Relaxed structures: C2/c LuNbO4(22-1) on Fd-3m Si(111)

1 cell of LuNbO4(22-1) on 4 of Si(111), with [1-10] along [1-21]; the film is strained by +4.7% and +2.8% in the plane and −2.9% along its normal. The learned potential PET-MAD placed the film on the substrate, for up to three pairs of terminations. DFT then relaxed up to 6 Å on each side of the interface, with the rest of the substrate held and the rest of the film rigid, and the same atoms of each slab alone.

The interface (4 H, 14 Lu, 14 Nb, 56 O and 64 Si atoms), relaxed in r2SCAN+rVV10:
152
Lattice="0 6.6516 0 -7.6806 0 0 0 0 60.48" pbc="T T F"
H -7.669 0.006 7.226
H -3.829 0.006 7.226
H -5.749 3.332 7.226
H -1.909 3.332 7.226
Si -7.672 0.004 8.719
Si -3.832 0.004 8.719
Si -5.752 3.33 8.719
Si -1.912 3.33 8.719
Si -5.753 1.111 9.476
Si -1.913 1.111 9.476
Si -7.673 4.437 9.476
Si -3.833 4.437 9.476
Si -5.751 1.112 11.825
Si -1.911 1.112 11.825
Si -7.671 4.438 11.825
Si -3.831 4.438 11.825
Si -7.671 2.22 12.604
Si -3.831 2.22 12.604
Si -5.751 5.546 12.604
Si -1.911 5.546 12.604
Si -3.84 2.217 14.951
Si 0 2.217 14.951
Si -5.76 5.543 14.951
Si -1.92 5.543 14.951
Si -3.84 0 15.735
Si 0 0 15.735
Si -5.76 3.326 15.735
Si -1.92 3.326 15.735
Si -3.84 0 18.087
Si 0 0 18.087
Si -5.76 3.326 18.087
Si -1.92 3.326 18.087
Si -5.76 1.109 18.87
Si -1.92 1.109 18.87
Si -3.84 4.434 18.87
Si 0 4.434 18.87
Si -5.76 1.109 21.222
Si -1.92 1.109 21.222
Si -3.84 4.434 21.222
Si 0 4.434 21.222
Si -3.84 2.217 22.006
Si 0 2.217 22.006
Si -5.76 5.543 22.006
Si -1.92 5.543 22.006
Si -3.84 2.217 24.358
Si 0 2.217 24.358
Si -5.76 5.543 24.358
Si -1.92 5.543 24.358
Si -3.84 0 25.142
Si 0 0 25.142
Si -5.76 3.326 25.142
Si -1.92 3.326 25.142
Si -5.756 3.348 27.493
Si -1.923 3.32 27.499
Si -3.832 6.632 27.489
Si -0.004 6.629 27.51
Si -5.753 1.126 28.207
Si -1.924 1.103 28.27
Si -3.831 4.425 28.326
Si -0.008 4.404 28.339
Si -5.677 1.162 30.53
Si -1.993 1.06 30.609
Si -3.774 4.367 30.701
Si -0.073 4.402 30.743
Si -5.744 5.57 31.194
Si -0.01 2.062 31.341
Si -3.821 2.167 31.61
Si -1.949 5.587 31.607
O -5.75 5.926 32.859
O -0.004 1.754 33.051
O -5.815 3.599 34.152
O -1.805 3.564 34.348
Nb -7.63 3.037 34.401
Lu -3.844 2.627 34.518
Lu -1.947 5.721 34.52
Nb -5.704 5.713 34.653
O -3.914 5.014 34.98
O -7.589 5.177 35.067
O -5.311 0.847 35.159
O -2.295 1.058 35.513
O -7.4 2.516 36.154
O -4.207 2.919 36.667
O -2.091 5.299 36.786
O -5.7 5.433 36.903
Nb -3.905 4.685 37.178
Lu -5.835 1.238 37.293
Nb -2.006 0.997 37.377
Lu -0.082 4.461 37.355
O -0.237 0.249 37.692
O -3.788 0.395 37.918
O -1.676 2.732 37.985
O -6.247 3.122 38.461
O -3.611 4.513 38.981
O -0.509 4.868 39.446
O -6.067 0.617 39.502
O -1.916 0.726 39.754
Nb -0.16 6.622 39.994
Lu -2.078 3.194 40.138
Lu -4.012 6.405 40.137
Nb -5.93 2.975 40.279
O -4.172 2.226 40.524
O -0.022 2.333 40.774
O -5.583 4.728 40.829
O -2.473 5.093 41.292
O -7.523 6.484 41.812
O -4.42 0.188 42.276
O -2.298 2.589 42.332
O -5.828 2.697 42.584
Nb -4.072 1.942 42.825
Lu -0.243 1.726 42.968
Lu -5.99 5.166 42.969
Nb -2.161 4.947 43.11
O -0.403 4.197 43.355
O -3.933 4.305 43.605
O -1.814 0.049 43.66
O -6.385 0.413 44.123
O -3.754 1.804 44.642
O -0.651 2.16 45.106
O -6.21 4.561 45.163
O -2.059 4.669 45.415
Nb -0.303 3.914 45.655
Lu -2.221 0.486 45.799
Lu -4.154 3.697 45.798
Nb -6.072 0.267 45.94
O -4.315 6.169 46.185
O -0.164 6.276 46.435
O -5.726 2.02 46.49
O -2.616 2.384 46.953
O -7.665 3.776 47.472
O -4.524 4.134 47.961
O -2.464 6.511 48.011
O -5.97 6.637 48.244
Nb -4.219 5.867 48.534
Lu -6.211 2.453 48.629
Lu -0.371 5.704 48.666
Nb -2.317 2.166 48.756
O -0.584 1.427 48.925
O -4.145 1.597 49.248
O -1.957 3.939 49.291
O -6.485 4.392 49.785
O -3.813 5.787 50.372
O -6.434 1.775 50.835
O -0.958 6.08 50.814
O -2.298 1.979 51.088
Lu -4.487 1.123 51.34
Lu -2.283 4.252 51.337
Nb -0.527 1.171 51.518
Nb -6.203 4.286 51.621
O -4.511 3.365 51.937
O -0.267 3.643 52.118
O -5.811 5.994 52.15
O -0.609 0.885 53.207

The strained slab of C2/c LuNbO4(22-1) alone (14 Lu, 14 Nb and 56 O atoms), relaxed in r2SCAN+rVV10:
84
Lattice="0 6.6516 0 -7.6806 0 0 0 0 33.6" pbc="T T F"
O -5.673 5.969 6.604
O -0.408 0.877 7.691
O -5.965 3.253 7.741
O -1.718 3.518 7.9
Nb -0.036 2.591 8.206
Nb -5.726 5.704 8.295
Lu -3.965 2.626 8.486
Lu -1.75 5.748 8.483
O -3.933 4.906 8.719
O -5.272 0.805 8.985
O -7.499 5.109 8.992
O -2.429 1.097 9.416
O -7.437 2.491 10.038
O -4.288 2.942 10.504
O -2.081 5.291 10.55
O -5.67 5.467 10.875
Nb -3.928 4.729 11.02
Lu -5.867 1.179 11.124
Lu -0.022 4.432 11.16
Nb -2.015 1.025 11.256
O -0.26 0.254 11.534
O -3.781 0.379 11.776
O -1.722 2.762 11.826
O -6.254 3.097 12.3
O -3.614 4.508 12.814
O -6.07 0.613 13.335
O -0.511 4.864 13.279
O -1.919 0.722 13.587
Nb -0.163 6.618 13.827
Lu -2.081 3.19 13.972
Lu -4.014 6.401 13.97
Nb -5.933 2.971 14.113
O -4.175 2.222 14.357
O -0.025 2.329 14.607
O -5.586 4.724 14.662
O -2.476 5.088 15.126
O -7.526 6.48 15.645
O -4.423 0.184 16.109
O -2.301 2.585 16.166
O -5.83 2.693 16.417
Nb -4.074 1.938 16.658
Lu -0.245 1.722 16.801
Lu -5.992 5.162 16.802
Nb -2.163 4.942 16.943
O -0.406 4.193 17.188
O -3.936 4.301 17.438
O -1.817 0.045 17.493
O -6.388 0.409 17.956
O -3.757 1.8 18.475
O -0.654 2.156 18.939
O -6.212 4.557 18.996
O -2.062 4.665 19.248
Nb -0.306 3.91 19.488
Lu -2.223 0.482 19.632
Lu -4.157 3.693 19.631
Nb -6.075 0.263 19.773
O -4.317 6.165 20.018
O -5.728 2.016 20.323
O -0.167 6.272 20.268
O -2.619 2.38 20.786
O -7.668 3.772 21.305
O -4.526 4.13 21.794
O -2.467 6.507 21.844
O -5.973 6.633 22.077
Nb -4.222 5.864 22.367
Lu -6.214 2.449 22.462
Lu -0.373 5.7 22.499
Nb -2.32 2.162 22.589
O -0.587 1.423 22.758
O -4.147 1.593 23.081
O -1.96 3.935 23.124
O -6.488 4.388 23.618
O -3.816 5.783 24.205
O -0.961 6.075 24.648
O -6.437 1.771 24.668
O -2.3 1.974 24.921
Lu -4.49 1.119 25.173
Lu -2.286 4.248 25.17
Nb -0.53 1.167 25.351
Nb -6.206 4.282 25.454
O -4.514 3.361 25.77
O -0.27 3.639 25.951
O -5.814 5.99 25.983
O -0.612 0.882 27.04
